Relaxed structures: Pna21 MgSiN2(120) on Pnna BiTaO4(100)

1 cell of MgSiN2(120) on 1 of BiTaO4(100), with [001] along [001]; the film is strained by −0.2% and −4.7% in the plane and +1.5% along its normal. The learned potential PET-MAD placed the film on the substrate, for up to three pairs of terminations. DFT then relaxed up to 6 Å on each side of the interface, with the rest of the substrate held and the rest of the film rigid, and the same atoms of each slab alone.

The interface (14 Bi, 28 Mg, 56 N, 56 O, 28 Si and 14 Ta atoms), relaxed in r2SCAN+rVV10:
196
Lattice="4.963 0 0 0 11.7559 0 0 0 51.84" pbc="T T F"
O 3.046 4.445 6.567
O 4.548 1.93 6.844
O 2.477 9.231 7.011
Bi 1.296 6.186 7.377
O 4.877 7.752 7.414
Bi 0.817 0.431 7.625
Ta 3.667 3.33 7.796
Ta 3.588 8.851 8.325
O 2.233 2.087 8.367
O 0.246 4.277 8.538
O 4.397 10.716 8.579
O 2.639 6.998 8.789
O 0.161 1.385 9.527
O 2.687 4.279 9.469
O 2.449 9.464 9.928
Ta 1.31 2.989 10.015
O 4.804 8.193 10.092
Bi 3.651 6.025 10.521
Bi 3.79 11.647 10.55
O 2.465 2.193 11.245
O 0.048 3.651 11.232
Ta 1.202 8.804 11.203
O 1.995 6.988 11.483
O 0.461 10.652 11.461
O 4.525 1.143 12.484
O 2.92 4.735 12.484
Ta 3.722 2.939 12.757
O 0.035 8.172 12.786
O 2.446 9.462 12.786
Bi 1.121 0 13.401
Bi 1.36 5.878 13.401
O 2.446 2.294 14.016
O 0.035 3.584 14.016
Ta 3.722 8.817 14.045
O 2.92 7.021 14.317
O 4.525 10.613 14.317
O 0.438 1.143 15.301
O 2.043 4.735 15.301
Ta 1.241 2.939 15.574
O 4.928 8.172 15.603
O 2.517 9.462 15.603
Bi 3.842 0 16.218
Bi 3.603 5.878 16.218
O 2.517 2.294 16.833
O 4.928 3.584 16.833
Ta 1.241 8.817 16.862
O 2.043 7.021 17.134
O 0.438 10.613 17.134
O 4.525 1.143 18.118
O 2.92 4.735 18.118
Ta 3.722 2.939 18.391
O 0.035 8.172 18.42
O 2.446 9.462 18.42
Bi 1.121 0 19.035
Bi 1.36 5.878 19.035
O 2.446 2.294 19.65
O 0.035 3.584 19.65
Ta 3.722 8.817 19.679
O 2.92 7.021 19.951
O 4.525 10.613 19.951
O 0.517 1.106 20.968
O 1.966 4.818 21.024
O 0.021 7.894 21.079
O 2.346 9.549 21.071
Ta 1.273 2.953 21.259
Bi 3.717 6.036 21.742
Bi 3.744 0.023 21.806
Ta 1.143 8.884 22.396
O 4.846 3.528 22.452
O 2.501 2.509 22.641
O 2.6 7.473 22.838
O 4.643 10.063 22.804
O 4.597 0.911 23.534
O 0.187 7.713 23.758
O 2.102 9.762 23.852
Ta 4.058 2.659 24.087
Ta 3.565 8.542 24.372
O 0.746 3.051 24.813
O 3.29 4.165 25.192
Bi 1.277 5.09 25.23
O 3.119 7.194 25.498
Bi 0.706 11.638 25.511
O 3.802 1.37 25.81
O 3.886 9.923 25.794
N 1.47 1.122 27.142
Si 3.155 1.206 27.342
Mg 3.339 4.159 27.262
N 1.218 4.459 27.258
Mg 3.214 7.144 27.415
N 1.532 9.911 27.382
Si 3.242 10.022 27.372
N 1.185 7.146 27.618
N 3.771 11.512 28.038
Mg 0.789 2.687 28.19
Si 0.756 8.627 28.281
N 3.987 8.806 28.277
N 3.656 2.498 28.375
Si 0.738 5.71 28.37
Mg 0.825 11.495 28.46
N 3.969 5.635 28.562
N 1.493 5.468 29.905
N 1.205 8.671 30.003
Si 3.217 2.526 30.084
Si 3.212 5.462 30.111
Mg 3.298 11.372 30.119
N 1.493 2.339 30.16
Mg 3.279 8.44 30.155
N 1.241 11.392 30.414
N 3.683 3.987 30.866
N 3.988 1.29 31.012
Si 0.751 1.123 31.127
Mg 0.79 3.998 31.11
Mg 0.802 6.966 31.098
Si 0.757 9.907 31.128
N 3.681 6.739 31.206
N 4 9.923 31.372
N 1.511 9.699 32.66
N 1.203 1.128 32.817
Mg 3.287 0.917 32.928
Mg 3.282 3.866 32.904
Si 3.23 6.759 32.898
Si 3.231 9.705 32.903
N 1.508 6.579 32.989
N 1.212 3.877 33.151
N 3.694 8.232 33.661
N 3.99 5.528 33.825
Si 0.75 2.402 33.91
Si 0.749 5.349 33.916
Mg 0.802 8.242 33.909
Mg 0.804 11.189 33.885
N 3.683 10.979 33.998
N 3.993 2.409 34.153
N 1.511 2.217 35.449
N 1.203 5.402 35.605
Si 3.231 2.223 35.692
Mg 3.287 5.191 35.718
Mg 3.282 8.14 35.693
Si 3.23 11.033 35.687
N 1.508 10.853 35.778
N 1.212 8.151 35.94
N 3.694 0.75 36.45
N 3.99 9.803 36.614
Mg 0.802 0.76 36.698
Mg 0.804 3.707 36.674
Si 0.75 6.677 36.699
Si 0.749 9.623 36.705
N 3.683 3.497 36.787
N 3.993 6.683 36.941
N 1.511 6.491 38.238
N 1.203 9.676 38.395
Mg 3.282 0.658 38.482
Si 3.23 3.551 38.476
Si 3.231 6.497 38.48
Mg 3.287 9.465 38.506
N 1.508 3.372 38.567
N 1.212 0.669 38.729
N 3.694 5.024 39.239
N 3.99 2.321 39.403
Si 0.749 2.141 39.493
Mg 0.802 5.034 39.487
Mg 0.804 7.981 39.463
Si 0.75 10.951 39.488
N 3.683 7.771 39.576
N 3.993 10.957 39.73
N 1.509 10.749 41.028
N 1.213 2.165 41.173
Mg 3.28 1.96 41.289
Mg 3.292 4.878 41.283
N 1.516 7.601 41.332
Si 3.241 7.784 41.27
Si 3.231 10.746 41.276
N 1.221 4.897 41.503
N 3.677 9.268 42.045
Mg 0.788 0.509 42.213
Si 0.748 6.359 42.235
N 4 6.556 42.191
Mg 0.786 9.254 42.167
Si 0.737 3.432 42.278
N 3.66 0.26 42.37
N 3.995 3.406 42.486
N 1.516 3.27 43.818
N 1.256 6.455 43.93
Si 3.247 0.369 44.081
Si 3.268 3.303 44.1
N 1.504 0.187 44.192
Mg 3.271 6.191 44.209
Mg 3.229 9.143 44.166
N 1.235 9.194 44.271
Si 0.502 7.73 44.717
Si 0.591 10.667 44.687
N 3.687 1.795 44.809
N 3.966 10.829 44.945
Mg 0.708 1.864 45.004
Mg 0.728 4.781 44.984
N 3.721 4.532 45.13
N 3.98 7.709 45.302

The strained slab of Pna21 MgSiN2(120) alone (28 Mg, 56 N and 28 Si atoms), relaxed in r2SCAN+rVV10:
112
Lattice="4.963 0 0 0 11.7559 0 0 0 32" pbc="T T F"
N 1.497 1.197 6.881
N 1.24 4.372 7.051
Mg 3.217 4.13 7.18
Mg 3.191 7.038 7.181
N 1.479 9.835 7.246
N 1.212 7.11 7.382
Si 2.983 1.178 7.47
Si 3.069 9.992 7.501
N 3.719 11.468 7.913
Mg 0.789 2.711 7.974
N 3.981 8.715 7.997
Mg 0.751 11.519 8.017
Si 0.782 5.602 8.082
Si 0.763 8.537 8.103
N 3.731 2.462 8.255
N 3.995 5.633 8.369
N 1.509 5.493 9.7
N 1.172 8.637 9.818
Si 3.216 5.47 9.91
N 1.516 2.344 9.995
Si 3.229 2.542 9.954
Mg 3.264 8.393 9.972
Mg 3.264 11.396 10.021
N 1.195 11.386 10.142
N 3.702 4.006 10.689
Si 0.759 1.116 10.921
N 3.994 1.296 10.856
Mg 0.809 4.02 10.901
Mg 0.793 6.934 10.901
Si 0.747 9.908 10.916
N 3.688 6.737 11.021
N 3.986 9.905 11.165
N 1.508 9.699 12.465
N 1.2 1.128 12.621
Mg 3.284 0.917 12.733
Mg 3.279 3.866 12.708
Si 3.227 6.759 12.703
Si 3.228 9.705 12.707
N 1.506 6.579 12.793
N 1.209 3.877 12.955
N 3.691 8.232 13.466
N 3.987 5.528 13.63
Si 0.747 2.402 13.715
Si 0.746 5.349 13.72
Mg 0.799 8.242 13.714
Mg 0.801 11.189 13.69
N 3.68 10.979 13.802
N 3.99 2.409 13.957
N 1.508 2.217 15.254
N 1.2 5.402 15.41
Si 3.228 2.223 15.496
Mg 3.284 5.191 15.522
Mg 3.279 8.14 15.497
Si 3.227 11.033 15.492
N 1.506 10.853 15.582
N 1.209 8.151 15.744
N 3.691 0.75 16.255
N 3.987 9.803 16.419
Mg 0.799 0.76 16.503
Mg 0.801 3.707 16.479
Si 0.747 6.677 16.504
Si 0.746 9.623 16.509
N 3.68 3.497 16.591
N 3.99 6.683 16.746
N 1.508 6.491 18.043
N 1.2 9.676 18.199
Mg 3.279 0.658 18.286
Si 3.227 3.551 18.281
Si 3.228 6.497 18.285
Mg 3.284 9.465 18.311
N 1.506 3.372 18.371
N 1.209 0.669 18.533
N 3.691 5.024 19.044
N 3.987 2.321 19.208
Si 0.746 2.141 19.298
Mg 0.799 5.034 19.292
Mg 0.801 7.981 19.268
Si 0.747 10.951 19.293
N 3.68 7.771 19.38
N 3.99 10.957 19.535
N 1.506 10.749 20.832
N 1.21 2.165 20.977
Mg 3.277 1.96 21.093
Mg 3.289 4.878 21.087
N 1.513 7.601 21.136
Si 3.238 7.784 21.074
Si 3.229 10.746 21.08
N 1.218 4.897 21.308
N 3.674 9.268 21.85
Mg 0.785 0.509 22.018
Si 0.745 6.359 22.04
N 3.997 6.556 21.995
Mg 0.783 9.254 21.971
Si 0.734 3.432 22.083
N 3.657 0.26 22.174
N 3.993 3.406 22.29
N 1.513 3.27 23.622
N 1.253 6.455 23.735
Si 3.244 0.369 23.886
Si 3.265 3.303 23.905
N 1.501 0.187 23.996
Mg 3.268 6.191 24.014
Mg 3.226 9.143 23.97
N 1.232 9.194 24.076
Si 0.499 7.73 24.522
Si 0.589 10.667 24.492
N 3.684 1.795 24.613
N 3.963 10.829 24.75
Mg 0.705 1.864 24.808
Mg 0.725 4.781 24.789
N 3.719 4.532 24.934
N 3.977 7.709 25.106
